Relaxed crystal structures

Cs2Co2O5 (C2), relaxed in r2SCAN+U:
{"group": "C2", "cell": {"a": 17.451, "b": 5.544, "c": 7.942, "beta": 102.69}, "sites": [["Cs", "4c", 0.0992, 0, 0.3843], ["Cs", "4c", 0.2722, 0.0467, 0.81], ["Co", "4c", 0.0862, -0.0094, 0.9138], ["Co", "4c", 0.0879, 0.4942, 0.655], ["O", "2a", 0, -0.0293, 0], ["O", "2b", 0, 0.581, 0.5], ["O", "4c", 0.0728, 0.1982, 0.7354], ["O", "4c", 0.1083, 0.7061, 0.829], ["O", "4c", 0.1654, 0.065, 0.0742], ["O", "4c", 0.164, 0.4881, 0.5495]]}

Cs2CoO3 (P21/m), relaxed in r2SCAN+U:
{"group": "P2_1/m", "cell": {"a": 8.341, "b": 5.976, "c": 6.684, "beta": 120.33}, "sites": [["Cs", "2e", 0.6835, 0.75, 0.5629], ["Cs", "2e", 0.2208, 0.75, 0.8013], ["Co", "2e", 0.0407, 0.75, 0.1792], ["O", "2e", 0.2758, 0.75, 0.3963], ["O", "2e", -0.1098, 0.75, 0.2894], ["O", "2a", 0, 0, 0]]}
